Relaxed structures from a DFT study of an adatom of F on free-standing monolayer 1T-ZrS2

They can include metastable forms and reference structures, such as a clean host or a free molecule. Learned potentials proposed many of the starting structures, and made any amorphous part.

A slab (FS72Zr36, charge +2, net moment 1 μB), relaxed in r2SCAN+rVV10:
109
Lattice="22.0701 0 0 -11.035 19.1132 0 0 0 19" pbc="T T F"
S 9.197 1.057 7.149
S 7.317 4.219 7.131
S 5.518 7.431 7.145
S -3.706 10.598 7.105
S -0.009 10.623 7.082
S 3.705 10.653 7.101
S -1.836 13.788 7.082
S 1.891 13.83 7.094
S 0.046 16.99 7.102
S 12.929 1.06 7.182
S 11.003 4.222 7.182
S 14.743 4.217 7.233
S -1.89 7.429 7.185
S 1.779 7.441 7.173
S 9.163 7.411 7.18
S 12.853 7.415 7.183
S 16.538 7.402 7.195
S 14.684 10.615 7.192
S 7.386 10.662 7.179
S 11.028 10.653 7.228
S -5.541 13.76 7.185
S 5.587 13.872 7.215
S -3.7 16.929 7.177
S 3.776 17.011 7.216
S 5.403 0.896 7.326
S 3.486 4.225 7.317
S 16.685 1.042 7.378
S 18.446 4.2 7.396
S -0.123 4.278 7.415
S 9.249 13.924 7.376
S 12.865 13.872 7.394
S -7.385 16.868 7.425
S 7.485 17.059 7.452
S 20.536 0.989 7.959
S 11.13 17.282 7.961
S 2.027 1.162 8.367
Zr 5.536 3.192 8.464
Zr 1.856 9.614 8.519
Zr 0.039 12.761 8.492
Zr -1.777 15.908 8.519
Zr 9.2 3.159 8.641
Zr 12.871 3.175 8.624
Zr 7.339 6.381 8.637
Zr 11.013 6.354 8.612
Zr 14.685 6.363 8.636
Zr 3.687 6.454 8.567
Zr 12.857 9.529 8.633
Zr 16.529 9.538 8.598
Zr -1.866 9.611 8.553
Zr 5.525 9.599 8.56
Zr 9.189 9.552 8.62
Zr -3.641 12.686 8.552
Zr 3.711 12.774 8.566
Zr 1.887 15.934 8.566
Zr -3.597 19.075 8.572
Zr 0.044 19.093 8.562
Zr 18.341 6.386 8.706
Zr -0.113 6.564 8.699
Zr 14.705 12.684 8.701
Zr 7.378 12.771 8.676
Zr -5.403 15.727 8.705
Zr 5.561 15.949 8.744
Zr 3.717 19.111 8.678
Zr 16.53 3.188 8.765
Zr 11.031 12.716 8.758
Zr 18.445 0.01 8.978
Zr 1.596 3.63 8.98
Zr 9.236 15.963 8.978
Zr -7.086 18.675 9
Zr 20.159 3.223 9.059
Zr 12.877 15.841 9.062
S 3.326 1.92 9.949
Zr 0.044 0.023 10.024
S 7.274 2.119 10.008
S 11.008 2.09 10.044
S 5.473 5.236 10.005
S 7.318 8.482 10.04
S 3.675 8.562 10
S -1.793 11.703 9.99
S 1.843 11.711 9.974
S 5.491 11.67 10.041
S 0.033 14.847 9.974
S -1.777 18.008 10.003
S 1.821 18.027 10.043
S 14.647 2.122 10.13
S 9.157 5.285 10.052
S 12.838 5.298 10.064
S 16.499 5.361 10.143
S 11.011 8.464 10.061
S 14.708 8.489 10.065
S -3.678 8.572 10.055
S -0.002 8.652 10.054
S -5.447 11.636 10.053
S 9.166 11.618 10.125
S 12.896 11.602 10.138
S -3.537 14.777 10.056
S 3.649 14.845 10.062
S -1.888 5.541 10.241
S -7.178 14.698 10.242
S 7.29 14.791 10.231
S 5.423 18.025 10.232
S 1.84 5.657 10.253
S -5.206 17.869 10.263
S 18.265 2.19 10.372
S 11.032 14.714 10.37
S -0.041 2.61 10.616
S -8.797 17.766 10.622
S 8.9 17.876 10.613
F 0.086 0.05 11.918

A slab (FS72Zr36, charge +2, net moment 1 μB), relaxed in r2SCAN+rVV10:
109
Lattice="22.0701 0 0 -11.035 19.1132 0 0 0 19" pbc="T T F"
S 0.012 10.568 7.345
S -1.819 13.765 7.266
S 1.922 13.8 7.311
S 0.067 17.003 7.28
S 9.196 1.109 7.407
S 12.924 1.102 7.409
S -3.715 10.557 7.367
S 3.723 10.604 7.42
S -5.568 13.729 7.398
S -3.675 16.971 7.352
S 3.796 17.017 7.431
S 7.273 4.224 7.526
S 10.973 4.261 7.5
S 14.712 4.261 7.517
S -1.877 7.391 7.495
S 1.799 7.375 7.537
S 12.823 7.445 7.526
S 16.513 7.421 7.505
S 7.379 10.649 7.542
S 14.66 10.613 7.518
S 5.613 13.852 7.499
S 16.645 1.088 7.611
S 5.496 7.389 7.55
S 9.129 7.415 7.563
S 11.008 10.66 7.597
S 5.376 0.92 7.707
S 18.402 4.237 7.678
S 12.857 13.835 7.692
S 9.258 13.962 7.743
S -7.392 16.944 7.707
S 3.461 4.137 7.79
S -0.092 4.228 7.794
S 7.528 17.054 7.758
S 20.391 1.079 8.144
S 11.175 17.379 8.405
Zr -3.62 12.68 8.745
Zr 0.051 12.743 8.691
Zr -1.743 15.899 8.684
Zr 1.892 15.926 8.749
Zr -1.861 9.601 8.82
Zr 1.853 9.59 8.831
Zr 3.709 12.761 8.832
Zr -5.343 15.736 8.813
Zr -3.575 19.082 8.822
Zr 0.04 19.095 8.762
Zr 14.704 0.008 8.896
S 2.013 1.042 8.864
Zr 5.563 3.183 8.907
Zr 12.852 3.192 8.901
Zr 16.529 9.544 8.916
Zr 5.511 9.583 8.927
Zr 9.211 3.164 8.972
Zr 16.476 3.225 9.044
Zr 3.672 6.417 8.985
Zr 11.002 6.364 8.968
Zr 14.662 6.387 8.956
Zr 18.315 6.412 9.013
Zr -0.121 6.537 9.039
Zr 12.843 9.535 8.998
Zr 9.18 9.553 8.995
Zr 14.717 12.664 8.995
Zr 7.365 12.764 8.999
Zr 5.541 15.953 8.978
Zr 7.332 6.383 9.05
Zr 11.014 12.711 9.13
Zr 18.321 0.046 9.195
Zr 12.917 15.785 9.282
Zr 20.066 3.274 9.351
Zr 1.568 3.558 9.415
Zr 9.199 15.955 9.365
Zr -7.012 18.644 9.404
Zr 21.815 0.132 10.152
S -1.788 11.723 10.208
S 1.825 11.724 10.229
S -3.52 14.789 10.214
S 0.035 14.846 10.155
S -1.738 17.973 10.203
S 1.81 18.01 10.244
S 11.021 2.052 10.314
S -3.672 8.594 10.349
S -5.416 11.683 10.314
S 3.632 14.861 10.29
S 7.327 2.063 10.357
S 14.618 2.107 10.386
S 5.474 5.225 10.43
S 9.171 5.266 10.416
S 12.836 5.288 10.38
S 16.478 5.367 10.445
S 7.305 8.493 10.426
S 11.009 8.472 10.427
S 14.716 8.502 10.395
S -0.018 8.648 10.358
S 3.647 8.556 10.363
S 5.47 11.693 10.36
S 3.259 1.794 10.466
S 9.148 11.64 10.481
S 12.922 11.635 10.474
S -7.09 14.753 10.499
S 7.259 14.826 10.546
S -5.062 17.798 10.518
S 5.377 18.035 10.465
S 18.194 2.191 10.648
S -1.931 5.545 10.558
S 1.795 5.609 10.649
S 11.056 14.749 10.68
S -0.196 2.569 10.98
S 8.816 17.979 10.956
S -8.299 17.238 11.137
F -10.274 18.925 11.734

A slab (FS72Zr36, charge +2, net moment 1 μB), relaxed in r2SCAN+rVV10:
109
Lattice="22.0701 0 0 -11.035 19.1132 0 0 0 19" pbc="T T F"
S 20.234 1.04 7.346
S 9.199 13.668 7.348
S 7.379 17.005 7.338
S 11.018 17.006 7.341
S 1.961 1.134 7.356
S 16.435 1.135 7.355
S 0.031 4.26 7.415
S 18.366 4.261 7.415
S -1.836 7.438 7.434
S -3.68 10.617 7.447
S 0.007 10.616 7.447
S -5.51 13.804 7.429
S -1.837 13.811 7.445
S 1.837 13.803 7.428
S 5.524 13.774 7.406
S 12.874 13.775 7.408
S -7.329 17.012 7.411
S 3.655 17.012 7.408
S 5.552 1.088 7.484
S 9.198 1.086 7.507
S 12.844 1.088 7.482
S 3.718 4.265 7.485
S 7.372 4.256 7.533
S 11.024 4.256 7.532
S 14.679 4.265 7.484
S 1.864 7.431 7.464
S 5.539 7.422 7.507
S 9.198 7.418 7.53
S 12.858 7.422 7.506
S 16.533 7.432 7.463
S 3.693 10.599 7.46
S 7.363 10.578 7.478
S 11.034 10.579 7.479
S 14.704 10.6 7.46
S -3.666 17.012 7.461
S -0.008 17.013 7.46
Zr 0.149 0.085 8.648
Zr 18.248 0.085 8.645
Zr 9.198 15.762 8.639
Zr -1.836 3.196 8.795
Zr -9.185 15.925 8.787
Zr 5.513 15.925 8.785
Zr 3.734 0.001 8.896
Zr 7.373 0.003 8.933
Zr 11.023 0.003 8.933
Zr 14.663 0.001 8.894
Zr 1.867 3.233 8.898
Zr 16.53 3.232 8.898
Zr -3.672 6.382 8.869
Zr -0.001 6.383 8.869
Zr 3.689 6.384 8.936
Zr 14.708 6.384 8.934
Zr 5.514 9.545 8.932
Zr 12.883 9.546 8.931
Zr -5.511 9.56 8.896
Zr -1.836 9.562 8.884
Zr 1.838 9.561 8.896
Zr -7.344 12.743 8.863
Zr -3.672 12.741 8.882
Zr -0.001 12.742 8.881
Zr 3.67 12.743 8.861
Zr 7.332 12.698 8.888
Zr 11.064 12.699 8.89
Zr -5.508 15.92 8.865
Zr -1.836 15.925 8.895
Zr 1.836 15.921 8.862
Zr 5.533 3.195 8.961
Zr 9.198 3.191 8.985
Zr 12.864 3.195 8.959
Zr 7.362 6.371 8.985
Zr 11.035 6.371 8.983
Zr 9.199 9.543 8.955
S 9.197 18.051 10.06
S -0.012 2.069 10.228
S 18.409 2.068 10.226
S 7.4 14.909 10.218
S 10.996 14.908 10.219
S -9.248 18.065 10.225
S 5.576 18.065 10.221
S 3.66 2.112 10.348
S 14.737 2.112 10.346
S -1.837 5.272 10.286
S 1.819 5.308 10.345
S 16.578 5.308 10.344
S -3.668 8.488 10.324
S -0.005 8.488 10.325
S -5.519 11.694 10.322
S -1.836 11.683 10.324
S 1.847 11.695 10.321
S 5.513 11.706 10.337
S 9.198 11.708 10.34
S 12.885 11.705 10.338
S -7.388 14.887 10.28
S -3.688 14.866 10.322
S 0.016 14.866 10.321
S 3.716 14.887 10.277
S -5.529 18.034 10.342
S 1.857 18.034 10.34
S 7.353 2.109 10.401
S 11.045 2.11 10.4
S 5.504 5.313 10.401
S 9.199 5.311 10.426
S 12.893 5.313 10.4
S 3.666 8.507 10.366
S 7.35 8.512 10.398
S 11.047 8.511 10.398
S 14.731 8.506 10.365
S -1.836 18.035 10.365
F 9.193 18.042 11.662

A slab (FS72Zr36, net moment 1 μB), relaxed in r2SCAN+rVV10:
109
Lattice="22.0701 0 0 -11.035 19.1132 0 0 0 19" pbc="T T F"
S 9.174 1.049 7.238
S 12.897 1.048 7.237
S 11.034 4.238 7.208
S 5.494 7.419 7.239
S 9.187 7.438 7.209
S 12.883 7.437 7.208
S 16.575 7.42 7.238
S -3.673 10.62 7.218
S 0 10.609 7.215
S 3.674 10.621 7.219
S 7.357 10.645 7.238
S 14.714 10.643 7.237
S -1.846 13.808 7.214
S 1.847 13.808 7.215
S 0.001 16.984 7.217
S 7.311 4.221 7.263
S 14.759 4.221 7.26
S -1.819 7.402 7.28
S 1.821 7.401 7.282
S 11.035 10.671 7.261
S -5.535 13.835 7.278
S 5.535 13.835 7.28
S -3.713 16.989 7.279
S 3.715 16.989 7.28
S 5.438 1.035 7.393
S 16.631 1.033 7.392
S 3.614 4.193 7.396
S 18.457 4.192 7.392
S 9.211 13.887 7.393
S 12.859 13.886 7.392
S 0.001 4.186 7.461
S -7.409 17.02 7.458
S 7.41 17.02 7.459
S 1.65 0.953 7.86
S 20.421 0.953 7.858
S 11.034 17.208 7.859
Zr 11.035 6.371 8.64
Zr 0 12.741 8.644
Zr 9.195 3.182 8.658
Zr 12.876 3.182 8.653
Zr -3.671 6.366 8.722
Zr 3.671 6.367 8.728
Zr 7.353 6.371 8.655
Zr 14.717 6.371 8.657
Zr -5.515 9.558 8.656
Zr -1.839 9.554 8.67
Zr 1.839 9.556 8.668
Zr 5.516 9.558 8.658
Zr 9.194 9.559 8.658
Zr 12.876 9.559 8.654
Zr -3.679 12.742 8.664
Zr 3.68 12.742 8.669
Zr -7.356 12.75 8.724
Zr 7.357 12.751 8.723
Zr -1.839 15.927 8.669
Zr 1.84 15.927 8.665
Zr -3.686 19.109 8.722
Zr 0.001 19.11 8.657
Zr 3.686 19.109 8.726
Zr 5.514 3.183 8.797
Zr 16.555 3.183 8.792
Zr 0.001 6.368 8.786
Zr 11.035 12.745 8.794
Zr -5.519 15.929 8.781
Zr 5.52 15.929 8.786
Zr -1.834 3.181 8.981
Zr 1.832 3.182 8.981
Zr -9.195 15.934 8.975
Zr 9.196 15.935 8.981
Zr -7.363 19.109 8.98
Zr 7.364 19.108 8.976
Zr 0.002 -0.001 9.869
S 11.037 2.123 10.096
S 9.207 5.315 10.089
S 12.865 5.314 10.088
S -3.683 8.53 10.122
S 3.684 8.532 10.123
S 7.357 8.495 10.097
S 11.036 8.483 10.088
S 14.714 8.495 10.096
S 0 8.556 10.146
S -5.488 11.658 10.121
S -1.829 11.687 10.1
S 1.828 11.686 10.101
S 5.489 11.658 10.123
S -3.626 14.835 10.143
S 3.626 14.836 10.145
S 0 14.853 10.099
S -1.804 18.037 10.122
S 1.806 18.037 10.122
S 7.411 2.126 10.163
S 14.66 2.128 10.161
S 5.549 5.354 10.163
S 16.523 5.353 10.161
S 9.173 11.632 10.162
S 12.899 11.631 10.161
S -1.87 5.44 10.267
S 1.869 5.44 10.271
S -7.257 14.774 10.266
S 7.259 14.775 10.268
S -5.388 18.01 10.266
S 5.39 18.012 10.268
S 3.774 2.176 10.36
S 18.297 2.178 10.356
S 11.036 14.757 10.357
S -0.001 2.511 10.575
S -8.857 17.854 10.573
S 8.859 17.858 10.573
F -11.031 19.109 11.792

A slab (FS72Zr36, net moment 1 μB), relaxed in r2SCAN+rVV10:
109
Lattice="22.0701 0 0 -11.035 19.1132 0 0 0 19" pbc="T T F"
S 7.351 4.218 7.826
S 11.049 4.218 7.828
S 5.489 7.444 7.825
S 9.201 7.436 7.775
S 12.912 7.445 7.831
S 7.338 10.645 7.827
S 11.063 10.647 7.831
S 9.198 1.005 7.917
S 3.67 4.243 7.909
S 14.729 4.245 7.916
S 3.63 10.651 7.914
S 14.769 10.652 7.922
S 9.201 13.82 7.914
S 5.456 1 7.988
S 12.942 1.003 7.988
S 1.755 7.412 7.985
S 16.643 7.413 7.992
S -3.64 10.624 8.014
S -0.034 10.623 8.01
S -5.495 13.837 8.016
S -1.837 13.807 8.018
S 1.823 13.836 8.009
S 5.5 13.893 7.985
S 12.901 13.894 7.993
S -3.693 16.96 8.013
S 0.018 16.961 8.01
S -1.837 7.395 8.106
S -7.389 17.012 8.11
S 3.719 17.014 8.103
S 1.666 0.963 8.279
S 16.733 0.968 8.279
S -0.172 4.146 8.279
S 18.569 4.149 8.28
S 7.366 17.195 8.279
S 11.039 17.194 8.281
S 20.236 1.064 8.436
Zr 7.361 6.374 9.22
Zr 11.038 6.375 9.223
Zr 9.2 9.559 9.223
Zr 5.533 3.182 9.329
Zr 9.201 3.185 9.267
Zr 12.869 3.184 9.333
Zr 3.682 6.386 9.328
Zr 14.717 6.384 9.336
Zr 5.518 9.561 9.265
Zr 12.882 9.561 9.272
Zr 7.35 12.739 9.33
Zr 11.049 12.738 9.336
Zr 1.872 3.205 9.395
Zr 16.532 3.205 9.402
Zr -5.504 9.555 9.402
Zr 1.833 9.556 9.394
Zr -7.352 12.756 9.403
Zr 3.681 12.757 9.393
Zr 9.202 15.898 9.4
Zr -3.683 19.109 9.397
Zr 0.013 19.11 9.396
Zr -1.835 9.538 9.5
Zr -3.675 12.745 9.465
Zr 0.004 12.746 9.46
Zr -5.533 15.942 9.504
Zr -1.835 15.931 9.462
Zr 1.865 15.944 9.495
Zr 3.647 0.025 9.56
Zr 14.754 0.028 9.556
Zr 0.006 6.333 9.555
Zr 18.393 6.333 9.562
Zr 12.841 15.948 9.564
Zr 5.561 15.951 9.554
Zr 18.515 0.071 10.109
Zr 21.955 0.072 10.111
Zr 20.235 3.053 10.11
S 5.57 5.341 10.724
S 9.198 5.333 10.675
S 12.825 5.341 10.73
S 7.377 8.487 10.675
S 11.019 8.486 10.678
S 9.198 11.624 10.728
S 7.39 2.164 10.77
S 11.006 2.163 10.771
S 3.728 8.505 10.768
S 14.669 8.507 10.775
S 5.536 11.638 10.769
S 12.86 11.637 10.775
S 3.789 2.194 10.877
S 14.607 2.191 10.881
S 1.954 5.373 10.876
S 16.445 5.373 10.883
S -3.71 8.534 10.925
S 0.041 8.532 10.92
S -5.535 11.671 10.862
S -1.834 11.694 10.911
S 1.865 11.67 10.855
S 7.361 14.742 10.878
S 11.034 14.742 10.883
S -7.34 14.82 10.927
S 3.669 14.82 10.918
S -3.664 14.864 10.912
S -0.004 14.864 10.908
S -5.465 18.069 10.924
S -1.836 18.08 10.857
S 1.793 18.067 10.919
S -1.834 5.411 11.125
S -9.107 18.006 11.127
S 5.435 18.004 11.122
F 20.236 1.066 11.211
S 0.402 2.357 11.22
S 17.998 2.355 11.225
S 9.198 17.596 11.222

A slab (FS72Zr36, net moment 1 μB), relaxed in r2SCAN+rVV10:
109
Lattice="22.0701 0 0 -11.035 19.1132 0 0 0 19" pbc="T T F"
S 20.233 1.089 7.244
S 7.337 16.978 7.245
S 11.059 16.978 7.244
S 1.873 1.081 7.258
S 5.527 1.067 7.309
S 9.199 1.067 7.316
S 12.871 1.067 7.31
S 16.524 1.081 7.259
S 0.012 4.258 7.291
S 3.688 4.253 7.309
S 7.362 4.25 7.32
S 11.035 4.25 7.32
S 14.71 4.253 7.31
S 18.385 4.258 7.291
S -1.836 7.438 7.304
S 1.847 7.436 7.31
S 5.524 7.433 7.317
S 9.199 7.431 7.32
S 12.874 7.433 7.317
S 16.55 7.436 7.31
S -3.676 10.62 7.311
S 0.003 10.62 7.312
S 3.682 10.614 7.31
S 7.359 10.612 7.31
S 11.038 10.612 7.31
S 14.715 10.615 7.31
S -5.512 13.803 7.304
S -1.836 13.806 7.312
S 1.839 13.803 7.304
S 5.517 13.793 7.291
S 9.199 13.77 7.259
S 12.88 13.792 7.291
S -7.341 16.994 7.29
S -3.671 16.994 7.31
S -0.001 16.994 7.31
S 3.669 16.995 7.291
Zr 0.025 0.015 8.642
Zr 18.371 0.015 8.643
Zr 9.198 15.901 8.642
Zr 3.682 -0.001 8.74
Zr 14.714 -0.001 8.742
Zr -1.836 3.188 8.714
Zr 1.841 3.189 8.741
Zr 16.556 3.189 8.741
Zr -3.675 6.372 8.741
Zr 0.002 6.373 8.741
Zr -7.354 12.744 8.741
Zr 3.68 12.744 8.741
Zr 7.356 12.742 8.742
Zr 11.041 12.743 8.741
Zr -9.193 15.929 8.714
Zr -5.515 15.928 8.741
Zr 1.842 15.928 8.741
Zr 5.52 15.929 8.715
Zr 7.359 0.002 8.753
Zr 11.037 0.002 8.753
Zr 5.52 3.187 8.754
Zr 9.199 3.187 8.763
Zr 12.877 3.187 8.754
Zr 3.681 6.372 8.754
Zr 7.359 6.372 8.763
Zr 11.038 6.373 8.763
Zr 14.716 6.372 8.753
Zr -5.515 9.558 8.753
Zr -1.837 9.558 8.75
Zr 1.842 9.558 8.753
Zr 5.52 9.557 8.754
Zr 9.199 9.558 8.754
Zr 12.877 9.557 8.754
Zr -3.675 12.743 8.751
Zr 0.002 12.743 8.751
Zr -1.836 15.929 8.753
S -0.006 2.098 10.144
S 18.404 2.098 10.144
S 7.378 14.888 10.144
S 11.019 14.888 10.144
S -9.221 18.058 10.143
S 5.548 18.058 10.144
S 9.199 18.053 10.072
S 3.672 2.12 10.183
S 7.356 2.123 10.197
S 11.041 2.123 10.197
S 14.725 2.12 10.183
S -1.837 5.3 10.173
S 1.837 5.304 10.185
S 5.517 5.309 10.197
S 9.199 5.31 10.203
S 12.88 5.309 10.197
S 16.56 5.305 10.185
S -3.675 8.492 10.188
S 0.002 8.492 10.188
S 3.681 8.496 10.194
S 7.359 8.499 10.198
S 11.038 8.5 10.198
S 14.717 8.496 10.194
S -5.518 11.684 10.188
S -1.836 11.682 10.191
S 1.845 11.684 10.188
S 5.523 11.689 10.186
S 9.199 11.692 10.183
S 12.874 11.689 10.185
S -7.364 14.873 10.172
S -3.68 14.869 10.188
S 0.006 14.869 10.188
S 3.69 14.873 10.173
S -5.523 18.052 10.185
S -1.836 18.052 10.194
S 1.849 18.052 10.185
F 9.2 18.055 11.756

A slab (FS72Zr36, charge +1), relaxed in r2SCAN+rVV10:
109
Lattice="22.0701 0 0 -11.035 19.1132 0 0 0 19" pbc="T T F"
S 20.227 1.036 7.34
S 1.956 1.129 7.332
S 16.444 1.128 7.345
S 9.199 13.68 7.346
S 11.013 16.998 7.34
S 0.025 4.257 7.393
S 18.368 4.256 7.397
S -1.837 7.437 7.406
S 1.86 7.432 7.433
S 16.536 7.432 7.436
S -3.681 10.617 7.419
S 0.006 10.617 7.418
S 3.693 10.605 7.434
S 14.705 10.604 7.435
S -5.513 13.803 7.405
S -1.837 13.81 7.417
S 1.84 13.805 7.407
S 5.527 13.783 7.401
S 12.87 13.779 7.396
S -7.335 17.007 7.393
S -3.668 17.008 7.431
S -0.004 17.009 7.433
S 3.665 17.009 7.401
S 7.384 17.005 7.356
S 5.547 1.083 7.451
S 9.199 1.082 7.471
S 12.851 1.082 7.457
S 3.712 4.263 7.451
S 7.371 4.255 7.494
S 11.027 4.255 7.496
S 14.685 4.263 7.457
S 5.537 7.425 7.472
S 9.199 7.422 7.496
S 12.861 7.425 7.475
S 7.363 10.588 7.457
S 11.034 10.587 7.457
Zr 0.148 0.083 8.632
Zr 18.245 0.087 8.656
Zr 9.199 15.758 8.659
Zr -1.835 3.196 8.785
Zr -3.672 6.382 8.842
Zr -0.002 6.383 8.842
Zr -7.343 12.742 8.842
Zr 3.669 12.741 8.844
Zr -9.184 15.925 8.782
Zr -5.507 15.919 8.84
Zr 1.833 15.919 8.843
Zr 5.51 15.924 8.796
Zr 3.734 0 8.872
Zr 7.373 0.002 8.897
Zr 11.021 0.003 8.901
Zr 14.659 0.001 8.879
Zr 1.867 3.232 8.869
Zr 5.533 3.194 8.921
Zr 9.198 3.191 8.944
Zr 12.863 3.196 8.925
Zr 16.529 3.233 8.879
Zr 3.689 6.384 8.899
Zr 7.362 6.37 8.943
Zr 11.034 6.37 8.945
Zr 14.708 6.384 8.903
Zr 5.514 9.544 8.901
Zr 9.199 9.542 8.925
Zr 12.883 9.545 8.902
Zr -5.511 9.56 8.868
Zr -1.838 9.562 8.855
Zr 1.838 9.56 8.865
Zr -3.672 12.74 8.853
Zr -0.003 12.74 8.854
Zr 7.33 12.696 8.88
Zr 11.066 12.698 8.88
Zr -1.837 15.924 8.864
S 9.207 18.061 10.06
S -0.007 2.072 10.208
S 18.406 2.08 10.22
S 7.395 14.898 10.224
S 11.005 14.901 10.221
S -9.245 18.07 10.209
S 5.565 18.069 10.223
S 3.664 2.115 10.316
S 14.731 2.117 10.323
S -1.836 5.278 10.263
S 1.823 5.31 10.313
S 16.575 5.313 10.319
S -3.668 8.49 10.296
S -0.004 8.489 10.295
S 3.666 8.503 10.332
S 14.73 8.505 10.335
S -5.516 11.692 10.296
S -1.837 11.682 10.296
S 1.843 11.69 10.296
S 5.508 11.696 10.318
S 9.199 11.699 10.323
S 12.889 11.698 10.318
S -7.38 14.884 10.262
S -3.685 14.865 10.294
S 0.01 14.864 10.295
S 3.704 14.881 10.268
S -5.525 18.036 10.313
S -1.838 18.036 10.332
S 1.848 18.036 10.318
S 7.352 2.111 10.361
S 11.041 2.112 10.364
S 5.505 5.311 10.361
S 9.197 5.31 10.386
S 12.89 5.313 10.366
S 7.35 8.506 10.363
S 11.047 8.507 10.365
F 9.24 18.073 11.668

A slab (FS72Zr36, charge +1), relaxed in r2SCAN+rVV10:
109
Lattice="22.0701 0 0 -11.035 19.1132 0 0 0 19" pbc="T T F"
S -0.023 10.593 7.842
S 3.681 10.583 7.828
S -1.873 13.798 7.843
S 1.812 13.789 7.787
S 5.524 13.753 7.78
S -0.03 17.01 7.831
S 3.638 17.022 7.782
S 7.377 17 7.814
S 5.537 1.081 7.918
S 9.2 1.086 7.887
S 12.859 1.091 7.884
S 16.507 1.101 7.881
S 3.704 4.254 7.917
S 7.377 4.259 7.917
S 11.05 4.264 7.929
S -1.851 7.409 7.902
S 1.839 7.409 7.877
S 5.54 7.424 7.885
S 9.218 7.438 7.928
S 12.883 7.439 7.947
S 16.551 7.421 7.939
S -3.7 10.607 7.894
S 7.375 10.59 7.881
S 14.701 10.626 7.94
S 9.207 13.749 7.884
S -5.546 13.807 7.905
S -3.7 17.002 7.88
S 1.91 1.103 7.956
S 0.004 4.218 7.955
S 14.732 4.249 7.952
S 18.414 4.212 7.973
S 11.046 10.636 7.953
S 12.853 13.842 7.976
S -7.381 17.007 7.957
S 20.295 0.977 8.088
S 10.991 17.088 8.092
Zr 5.463 15.896 9.134
Zr 18.264 0.012 9.25
Zr 3.649 12.728 9.221
Zr 1.812 15.91 9.223
Zr 7.398 0.007 9.329
Zr 11.031 -0.001 9.311
Zr -0.001 6.383 9.333
Zr 3.705 6.403 9.328
Zr -1.846 9.556 9.321
Zr 1.83 9.557 9.277
Zr 5.514 9.554 9.308
Zr -3.682 12.738 9.323
Zr -0.016 12.733 9.251
Zr 7.327 12.702 9.301
Zr 9.139 15.812 9.257
Zr -5.508 15.922 9.336
Zr -1.844 15.92 9.28
Zr 3.629 19.108 9.304
Zr 3.791 0.008 9.412
Zr 0.229 0.133 9.408
Zr -1.827 3.187 9.441
Zr 5.556 3.208 9.376
Zr 9.211 3.197 9.36
Zr 12.87 3.193 9.373
Zr 16.542 3.209 9.424
Zr 1.903 3.28 9.411
Zr -3.672 6.37 9.368
Zr 7.374 6.379 9.358
Zr 11.041 6.375 9.386
Zr 14.713 6.378 9.388
Zr 9.2 9.55 9.371
Zr -5.517 9.558 9.364
Zr 12.879 9.554 9.388
Zr -7.355 12.749 9.371
Zr 11.048 12.723 9.427
Zr -9.19 15.939 9.444
S 3.671 14.861 10.638
S 3.669 8.521 10.75
S -1.824 11.689 10.739
S 1.835 11.694 10.692
S 5.475 11.697 10.719
S 0.01 14.856 10.694
S 7.257 14.863 10.697
S 1.834 18.007 10.722
S 5.471 17.967 10.697
S 7.384 2.118 10.794
S 11.039 2.101 10.787
S 14.7 2.078 10.795
S 18.379 2.05 10.805
S 3.731 2.155 10.823
S -1.823 5.326 10.823
S 5.526 5.337 10.793
S 9.197 5.311 10.809
S 12.878 5.303 10.822
S 16.562 5.311 10.835
S 1.86 5.369 10.808
S -3.664 8.501 10.791
S 0.009 8.512 10.752
S 7.337 8.51 10.785
S 11.03 8.501 10.822
S 14.723 8.501 10.822
S -5.505 11.69 10.792
S 9.148 11.691 10.794
S 12.879 11.688 10.837
S -7.335 14.873 10.826
S -3.659 14.865 10.755
S 10.963 14.894 10.809
S -5.455 18.041 10.81
S -1.821 18.03 10.752
S 0.081 2.201 10.863
S -9.088 18.085 10.865
S 8.545 17.685 11.111
F 10.052 18.539 11.22
